Relaxed structures: Fm-3m LaP(100) on P63cm GdInO3(10-10)

4 cells of LaP(100) on 1 of GdInO3(10-10), with [001] along [1-210]; the film is strained by +4.5% and +1.6% in the plane and −0.6% along its normal. The learned potential PET-MAD placed the film on the substrate, for up to three pairs of terminations. DFT then relaxed up to 6 Å on each side of the interface, with the rest of the substrate held and the rest of the film rigid, and the same atoms of each slab alone.

The interface (24 Gd, 24 In, 32 La, 72 O and 32 P atoms), relaxed in r2SCAN+rVV10:
184
Lattice="6.3234 0 0 0 12.2973 0 0 0 57.6" pbc="T T F"
O 1.782 0.852 7.129
O 4.547 7.002 7.127
O 6.115 3.331 7.178
O 0.212 9.483 7.176
In 1.835 2.868 7.337
O 2.116 4.885 7.347
In 4.491 9.017 7.336
O 4.208 11.033 7.345
Gd 6.254 5.624 7.42
Gd 0.071 11.775 7.42
Gd 3.176 0.007 8.948
Gd 3.148 6.156 8.947
O 5.437 0.72 8.994
O 3.141 2.428 9.022
In 5.208 2.824 8.974
O 0.888 6.868 8.993
O 3.184 8.577 9.02
In 1.116 8.974 8.972
O 5.054 4.962 9.102
O 1.271 11.111 9.102
O 2.179 4.936 10.664
O 4.145 11.085 10.665
In 2.088 2.829 10.83
O 6.307 3.152 10.787
In 4.235 8.978 10.829
O 0.017 9.302 10.787
Gd 6.32 5.719 10.866
Gd 0.004 11.868 10.866
O 2.023 0.753 10.992
O 4.301 6.902 10.991
O 5.178 0.761 12.46
O 1.146 6.91 12.46
In 5.269 2.837 12.617
O 3.162 3.176 12.618
Gd 3.162 5.714 12.618
In 1.054 8.985 12.617
O 3.162 9.324 12.618
Gd 3.162 11.863 12.618
O 5.358 4.933 12.771
O 0.966 11.082 12.771
Gd 0 0.023 14.444
O 2.291 0.761 14.444
O 0 2.46 14.444
In 2.109 2.837 14.444
O 1.931 4.933 14.444
Gd 0 6.172 14.444
O 4.032 6.91 14.444
O 0 8.609 14.444
In 4.214 8.985 14.444
O 4.392 11.082 14.444
O 5.358 4.933 16.116
O 0.966 11.082 16.116
In 5.269 2.837 16.27
O 3.162 3.176 16.269
Gd 3.162 5.714 16.269
In 1.054 8.985 16.27
O 3.162 9.324 16.269
Gd 3.162 11.863 16.269
O 5.178 0.761 16.428
O 1.146 6.91 16.428
O 2.016 0.761 17.936
O 4.307 6.91 17.936
In 2.107 2.837 18.094
O 0 3.176 18.095
Gd 0 5.714 18.095
In 4.216 8.985 18.094
O 0 9.324 18.095
Gd 0 11.863 18.095
O 2.196 4.933 18.248
O 4.127 11.082 18.248
Gd 3.162 0.023 19.92
O 5.453 0.761 19.92
O 3.162 2.46 19.92
In 5.271 2.837 19.92
O 5.093 4.933 19.92
Gd 3.162 6.172 19.92
O 0.87 6.91 19.92
O 3.162 8.609 19.92
In 1.053 8.985 19.92
O 1.23 11.082 19.92
O 2.196 4.933 21.593
O 4.127 11.082 21.593
In 2.107 2.837 21.747
O 0 3.176 21.746
Gd 0 5.714 21.746
In 4.216 8.985 21.747
O 0 9.324 21.746
Gd 0 11.863 21.746
O 2.016 0.761 21.905
O 4.307 6.91 21.905
O 5.176 0.781 23.406
O 1.147 6.929 23.406
Gd 3.164 5.706 23.524
Gd 3.16 11.855 23.524
In 5.28 2.85 23.59
O 3.165 3.16 23.574
In 1.044 8.998 23.59
O 3.159 9.309 23.574
O 5.353 4.938 23.732
O 0.971 11.086 23.732
O 1.913 4.904 25.325
O 4.411 11.052 25.325
Gd 6.298 0.062 25.406
O 2.279 0.762 25.368
O 0.025 2.501 25.425
In 2.157 2.83 25.448
Gd 0.026 6.211 25.406
O 4.045 6.91 25.368
O 6.3 8.649 25.426
In 4.167 8.978 25.448
Gd 3.174 5.659 27.023
Gd 3.151 11.808 27.023
O 5.417 5.093 27.169
O 0.908 11.242 27.169
O 5.086 0.746 27.289
In 5.417 2.913 27.304
O 3.244 3.247 27.256
O 1.239 6.895 27.289
In 0.908 9.062 27.304
O 3.081 9.396 27.256
La 0.067 5.958 29.258
La 6.258 12.107 29.257
P 0.035 2.872 29.642
P 6.29 9.021 29.642
La 3.065 2.826 29.689
La 3.261 8.975 29.689
P 3.247 5.915 29.788
P 3.079 12.064 29.789
P 3.137 2.866 32.636
La 6.3 2.87 32.649
P 0.024 5.946 32.614
La 0.027 9.019 32.649
P 3.19 9.014 32.636
P 6.303 12.095 32.614
La 3.17 5.932 32.664
La 3.157 12.08 32.664
P 0.002 2.874 35.629
La 3.164 2.874 35.629
La 0.002 5.949 35.629
P 3.164 5.949 35.629
P 0.002 9.023 35.629
La 3.164 9.023 35.629
La 0.002 12.097 35.629
P 3.164 12.097 35.629
La 0.002 2.874 38.637
P 3.164 2.874 38.637
P 0.002 5.949 38.637
La 3.164 5.949 38.637
La 0.002 9.023 38.637
P 3.164 9.023 38.637
P 0.002 12.097 38.637
La 3.164 12.097 38.637
P 0.002 2.874 41.645
La 3.164 2.874 41.645
La 0.002 5.949 41.645
P 3.164 5.949 41.645
P 0.002 9.023 41.645
La 3.164 9.023 41.645
La 0.002 12.097 41.645
P 3.164 12.097 41.645
La 0.002 2.874 44.653
P 3.164 2.874 44.653
P 0.002 5.949 44.653
La 3.164 5.949 44.653
La 0.002 9.023 44.653
P 3.164 9.023 44.653
P 0.002 12.097 44.653
La 3.164 12.097 44.653
La 3.171 2.881 47.623
P 6.319 2.879 47.639
La 0.009 5.955 47.623
P 3.157 5.954 47.639
La 3.171 9.03 47.623
P 6.319 9.028 47.639
La 0.009 12.104 47.623
P 3.157 12.102 47.639
La 0.005 2.883 50.517
La 3.167 5.958 50.517
La 0.005 9.032 50.517
La 3.167 12.106 50.517
P 3.168 2.883 50.587
P 0.006 5.957 50.587
P 3.168 9.031 50.587
P 0.006 12.106 50.587

The strained slab of Fm-3m LaP(100) alone (32 La and 32 P atoms), relaxed in r2SCAN+rVV10:
64
Lattice="6.3234 0 0 0 12.2973 0 0 0 34.56" pbc="T T F"
P 0.007 2.845 6.828
P 3.169 5.918 6.828
P 0.007 8.993 6.829
P 3.169 12.067 6.829
La 3.168 2.844 6.868
La 0.007 5.918 6.868
La 3.169 8.993 6.868
La 0.007 12.066 6.868
La 0.007 2.842 9.767
P 3.168 2.842 9.767
P 0.006 5.917 9.767
La 3.169 5.917 9.767
La 0.007 8.991 9.767
P 3.167 8.991 9.767
P 0.006 12.066 9.767
La 3.169 12.065 9.767
P 0.006 2.839 12.768
La 3.167 2.839 12.768
La 0.006 5.913 12.768
P 3.167 5.913 12.768
P 0.006 8.988 12.768
La 3.167 8.988 12.768
La 0.006 12.062 12.768
P 3.167 12.062 12.768
La 0.006 2.839 15.776
P 3.167 2.839 15.776
P 0.006 5.913 15.776
La 3.167 5.913 15.776
La 0.006 8.988 15.776
P 3.167 8.988 15.776
P 0.006 12.062 15.776
La 3.167 12.062 15.776
P 0.006 2.839 18.784
La 3.167 2.839 18.784
La 0.006 5.913 18.784
P 3.167 5.913 18.784
P 0.006 8.988 18.784
La 3.167 8.988 18.784
La 0.006 12.062 18.784
P 3.167 12.062 18.784
La 0.006 2.839 21.791
P 3.167 2.839 21.791
P 0.006 5.913 21.791
La 3.167 5.913 21.791
La 0.006 8.988 21.791
P 3.167 8.988 21.791
P 0.006 12.062 21.791
La 3.167 12.062 21.791
La 3.174 2.846 24.762
P 6.322 2.844 24.778
La 0.012 5.92 24.762
P 3.16 5.918 24.778
La 3.174 8.994 24.762
P 6.322 8.993 24.778
La 0.012 12.069 24.762
P 3.16 12.067 24.778
La 0.009 2.848 27.656
P 3.171 2.848 27.726
P 0.009 5.922 27.726
La 3.17 5.923 27.656
La 0.009 8.997 27.656
P 3.171 8.996 27.726
P 0.009 12.071 27.726
La 3.17 12.071 27.656

The interface (24 Gd, 24 In, 32 La, 72 O and 32 P atoms), relaxed in r2SCAN+rVV10:
184
Lattice="6.3234 0 0 0 12.2973 0 0 0 57.6" pbc="T T F"
O 1.763 4.905 7.149
O 4.56 11.054 7.145
O 6.111 2.388 7.157
O 0.217 8.538 7.156
O 2.151 0.878 7.298
In 1.828 2.886 7.311
O 4.176 7.028 7.298
In 4.498 9.035 7.311
Gd 6.288 0.131 7.406
Gd 0.037 6.282 7.408
O 5.348 4.986 8.846
O 0.976 11.136 8.846
Gd 3.17 5.736 8.918
Gd 3.153 11.885 8.92
In 5.19 2.866 8.95
O 3.13 3.252 8.993
In 1.133 9.016 8.95
O 3.194 9.402 8.993
O 5.151 0.749 9.191
O 1.173 6.899 9.192
O 2.019 0.765 10.64
O 4.304 6.914 10.639
In 2.086 2.851 10.802
O 6.301 3.185 10.758
Gd 6.323 5.702 10.833
In 4.238 8.999 10.801
O 0.024 9.335 10.758
Gd 0 11.851 10.833
O 2.185 4.951 10.949
O 4.139 11.099 10.95
Gd 3.162 0.023 12.592
O 5.453 0.761 12.592
O 3.162 2.46 12.592
In 5.271 2.837 12.592
O 5.093 4.933 12.592
Gd 3.162 6.172 12.592
O 0.87 6.91 12.592
O 3.162 8.609 12.592
In 1.053 8.985 12.592
O 1.23 11.082 12.592
O 2.196 4.933 14.265
O 4.127 11.082 14.265
In 2.107 2.837 14.418
O 0 3.176 14.418
Gd 0 5.714 14.418
In 4.216 8.985 14.418
O 0 9.324 14.418
Gd 0 11.863 14.418
O 2.016 0.761 14.577
O 4.307 6.91 14.577
O 5.178 0.761 16.084
O 1.146 6.91 16.084
In 5.269 2.837 16.242
O 3.162 3.176 16.243
Gd 3.162 5.714 16.243
In 1.054 8.985 16.242
O 3.162 9.324 16.243
Gd 3.162 11.863 16.243
O 5.358 4.933 16.396
O 0.966 11.082 16.396
Gd 0 0.023 18.068
O 2.291 0.761 18.068
O 0 2.46 18.068
In 2.109 2.837 18.068
O 1.931 4.933 18.068
Gd 0 6.172 18.068
O 4.032 6.91 18.068
O 0 8.609 18.068
In 4.214 8.985 18.068
O 4.392 11.082 18.068
O 5.358 4.933 19.741
O 0.966 11.082 19.741
In 5.269 2.837 19.895
O 3.162 3.176 19.894
Gd 3.162 5.714 19.894
In 1.054 8.985 19.895
O 3.162 9.324 19.894
Gd 3.162 11.863 19.894
O 5.178 0.761 20.053
O 1.146 6.91 20.053
O 2.016 0.761 21.56
O 4.307 6.91 21.56
In 2.107 2.837 21.718
O 0 3.176 21.719
Gd 0 5.714 21.719
In 4.216 8.985 21.718
O 0 9.324 21.719
Gd 0 11.863 21.719
O 2.196 4.933 21.872
O 4.127 11.082 21.872
Gd 3.156 0.044 23.498
O 5.443 0.778 23.529
Gd 3.167 6.193 23.498
O 0.88 6.927 23.529
O 3.157 2.467 23.553
In 5.274 2.849 23.567
O 5.102 4.933 23.55
O 3.167 8.615 23.553
In 1.05 8.997 23.567
O 1.221 11.082 23.55
O 2.194 4.899 25.141
O 4.13 11.047 25.141
In 2.143 2.826 25.432
O 0.017 3.15 25.405
Gd 0.037 5.731 25.374
In 4.181 8.974 25.432
O 6.307 9.298 25.405
Gd 6.287 11.879 25.374
O 2.015 0.759 25.487
O 4.308 6.908 25.487
Gd 3.222 5.659 26.996
Gd 3.102 11.807 26.996
O 5.113 0.691 27.052
O 1.211 6.84 27.052
O 3.226 3.219 27.248
O 3.098 9.368 27.248
In 5.395 2.805 27.281
O 5.397 5.034 27.318
In 0.929 8.954 27.281
O 0.927 11.183 27.318
La 0.04 5.922 29.268
La 6.284 12.07 29.268
P 0.004 2.803 29.631
P 6.32 8.952 29.632
La 3.043 2.833 29.679
La 3.282 8.981 29.679
P 3.166 5.938 29.764
P 3.159 12.086 29.764
P 3.13 2.846 32.624
La 6.293 2.839 32.64
P 0.006 5.907 32.596
La 0.033 8.988 32.64
P 3.195 8.995 32.624
P 6.32 12.055 32.596
La 3.168 5.91 32.652
La 3.158 12.059 32.652
P 0.001 2.843 35.616
La 3.163 2.843 35.616
La 0.001 5.917 35.616
P 3.163 5.917 35.616
P 0.001 8.992 35.616
La 3.163 8.992 35.616
La 0.001 12.066 35.616
P 3.163 12.066 35.616
La 0.001 2.843 38.624
P 3.163 2.843 38.624
P 0.001 5.917 38.624
La 3.163 5.917 38.624
La 0.001 8.992 38.624
P 3.163 8.992 38.624
P 0.001 12.066 38.624
La 3.163 12.066 38.624
P 0.001 2.843 41.632
La 3.163 2.843 41.632
La 0.001 5.917 41.632
P 3.163 5.917 41.632
P 0.001 8.992 41.632
La 3.163 8.992 41.632
La 0.001 12.066 41.632
P 3.163 12.066 41.632
La 0.001 2.843 44.639
P 3.163 2.843 44.639
P 0.001 5.917 44.639
La 3.163 5.917 44.639
La 0.001 8.992 44.639
P 3.163 8.992 44.639
P 0.001 12.066 44.639
La 3.163 12.066 44.639
La 3.17 2.85 47.61
P 6.318 2.848 47.626
La 0.008 5.924 47.61
P 3.156 5.922 47.626
La 3.17 8.998 47.61
P 6.318 8.997 47.626
La 0.008 12.072 47.61
P 3.156 12.071 47.626
La 0.005 2.852 50.503
La 3.166 5.926 50.503
La 0.005 9.001 50.503
La 3.166 12.075 50.503
P 3.167 2.852 50.574
P 0.005 5.926 50.574
P 3.167 9 50.574
P 0.005 12.075 50.574

The interface (24 Gd, 24 In, 32 La, 72 O and 32 P atoms), relaxed in r2SCAN+rVV10:
184
Lattice="6.3234 0 0 0 12.2973 0 0 0 57.6" pbc="T T F"
O 5.258 4.834 7.121
O 1.067 10.982 7.121
O 2.953 3.292 7.189
O 3.373 9.444 7.187
In 5.002 2.816 7.343
In 1.323 8.965 7.343
O 4.979 0.798 7.379
Gd 3.159 5.589 7.431
O 1.348 6.947 7.376
Gd 3.165 11.741 7.431
O 2.02 0.693 8.861
O 4.304 6.84 8.859
In 2.037 2.797 8.978
O 6.298 3.138 9.042
Gd 6.32 5.708 8.963
In 4.288 8.945 8.976
O 0.027 9.289 9.041
Gd 0.003 11.856 8.964
O 2.158 4.936 9.24
O 4.165 11.084 9.239
O 5.447 0.756 10.838
O 3.138 2.443 10.794
In 5.244 2.835 10.844
O 5.098 4.943 10.814
O 0.877 6.904 10.837
O 3.187 8.591 10.793
In 1.081 8.984 10.843
O 1.227 11.092 10.815
Gd 3.164 0.028 10.865
Gd 3.159 6.177 10.865
O 2.196 4.933 12.473
O 4.127 11.082 12.473
In 2.107 2.837 12.627
O 0 3.176 12.626
Gd 0 5.714 12.626
In 4.216 8.985 12.627
O 0 9.324 12.626
Gd 0 11.863 12.626
O 2.016 0.761 12.785
O 4.307 6.91 12.785
O 5.178 0.761 14.292
O 1.146 6.91 14.292
In 5.269 2.837 14.45
O 3.162 3.176 14.451
Gd 3.162 5.714 14.451
In 1.054 8.985 14.45
O 3.162 9.324 14.451
Gd 3.162 11.863 14.451
O 5.358 4.933 14.604
O 0.966 11.082 14.604
Gd 0 0.023 16.277
O 2.291 0.761 16.277
O 0 2.46 16.277
In 2.109 2.837 16.277
O 1.931 4.933 16.277
Gd 0 6.172 16.277
O 4.032 6.91 16.277
O 0 8.609 16.277
In 4.214 8.985 16.277
O 4.392 11.082 16.277
O 5.358 4.933 17.949
O 0.966 11.082 17.949
In 5.269 2.837 18.103
O 3.162 3.176 18.102
Gd 3.162 5.714 18.102
In 1.054 8.985 18.103
O 3.162 9.324 18.102
Gd 3.162 11.863 18.102
O 5.178 0.761 18.261
O 1.146 6.91 18.261
O 2.016 0.761 19.768
O 4.307 6.91 19.768
In 2.107 2.837 19.926
O 0 3.176 19.927
Gd 0 5.714 19.927
In 4.216 8.985 19.926
O 0 9.324 19.927
Gd 0 11.863 19.927
O 2.196 4.933 20.08
O 4.127 11.082 20.08
Gd 3.162 0.023 21.753
O 5.453 0.761 21.753
O 3.162 2.46 21.753
In 5.271 2.837 21.753
O 5.093 4.933 21.753
Gd 3.162 6.172 21.753
O 0.87 6.91 21.753
O 3.162 8.609 21.753
In 1.053 8.985 21.753
O 1.23 11.082 21.753
O 2.193 4.919 23.417
O 4.131 11.068 23.417
Gd 0 5.705 23.531
Gd 0 11.854 23.531
In 2.11 2.832 23.599
O 6.319 3.181 23.585
In 4.214 8.98 23.599
O 0.005 9.33 23.585
O 2.015 0.765 23.738
O 4.309 6.913 23.738
O 5.165 0.809 25.187
O 1.159 6.958 25.186
O 3.169 3.196 25.434
Gd 3.142 5.703 25.416
O 3.155 9.344 25.435
Gd 3.182 11.852 25.416
In 5.297 2.871 25.451
O 5.355 4.951 25.522
In 1.028 9.02 25.451
O 0.969 11.1 25.521
Gd 0.033 0.129 27.021
Gd 6.292 6.277 27.021
O 2.283 0.703 27.193
O 4.042 6.851 27.193
O 0.066 2.501 27.264
In 2.239 2.874 27.318
O 1.91 5.04 27.264
O 6.259 8.65 27.264
In 4.086 9.022 27.318
O 4.415 11.189 27.264
La 3.091 5.987 29.263
La 3.235 12.136 29.263
P 3.181 2.932 29.656
La 6.213 2.965 29.695
La 0.113 9.114 29.695
P 3.145 9.081 29.656
P 6.243 6.022 29.789
P 0.083 12.17 29.789
P 6.295 2.941 32.64
P 3.141 6.013 32.62
P 0.033 9.089 32.64
P 3.186 12.161 32.62
La 3.135 2.941 32.656
La 6.318 6.025 32.668
La 3.193 9.089 32.657
La 0.01 12.174 32.668
La 0.003 2.946 35.635
P 3.164 2.946 35.635
P 0.003 6.02 35.635
La 3.164 6.02 35.635
La 0.003 9.094 35.635
P 3.164 9.094 35.635
P 0.003 12.169 35.635
La 3.164 12.169 35.635
P 0.003 2.946 38.642
La 3.164 2.946 38.642
La 0.003 6.02 38.642
P 3.164 6.02 38.642
P 0.003 9.094 38.642
La 3.164 9.094 38.642
La 0.003 12.169 38.642
P 3.164 12.169 38.642
La 0.003 2.946 41.65
P 3.164 2.946 41.65
P 0.003 6.02 41.65
La 3.164 6.02 41.65
La 0.003 9.094 41.65
P 3.164 9.094 41.65
P 0.003 12.169 41.65
La 3.164 12.169 41.65
P 0.003 2.946 44.658
La 3.164 2.946 44.658
La 0.003 6.02 44.658
P 3.164 6.02 44.658
P 0.003 9.094 44.658
La 3.164 9.094 44.658
La 0.003 12.169 44.658
P 3.164 12.169 44.658
La 0.009 2.952 47.628
P 3.157 2.951 47.645
La 3.171 6.027 47.628
P 6.319 6.025 47.645
La 0.009 9.101 47.628
P 3.157 9.099 47.645
La 3.171 12.175 47.628
P 6.319 12.174 47.645
La 3.168 2.955 50.522
La 0.006 6.029 50.522
La 3.168 9.103 50.522
La 0.006 12.178 50.522
P 0.006 2.954 50.593
P 3.168 6.029 50.593
P 0.006 9.103 50.593
P 3.168 12.177 50.593
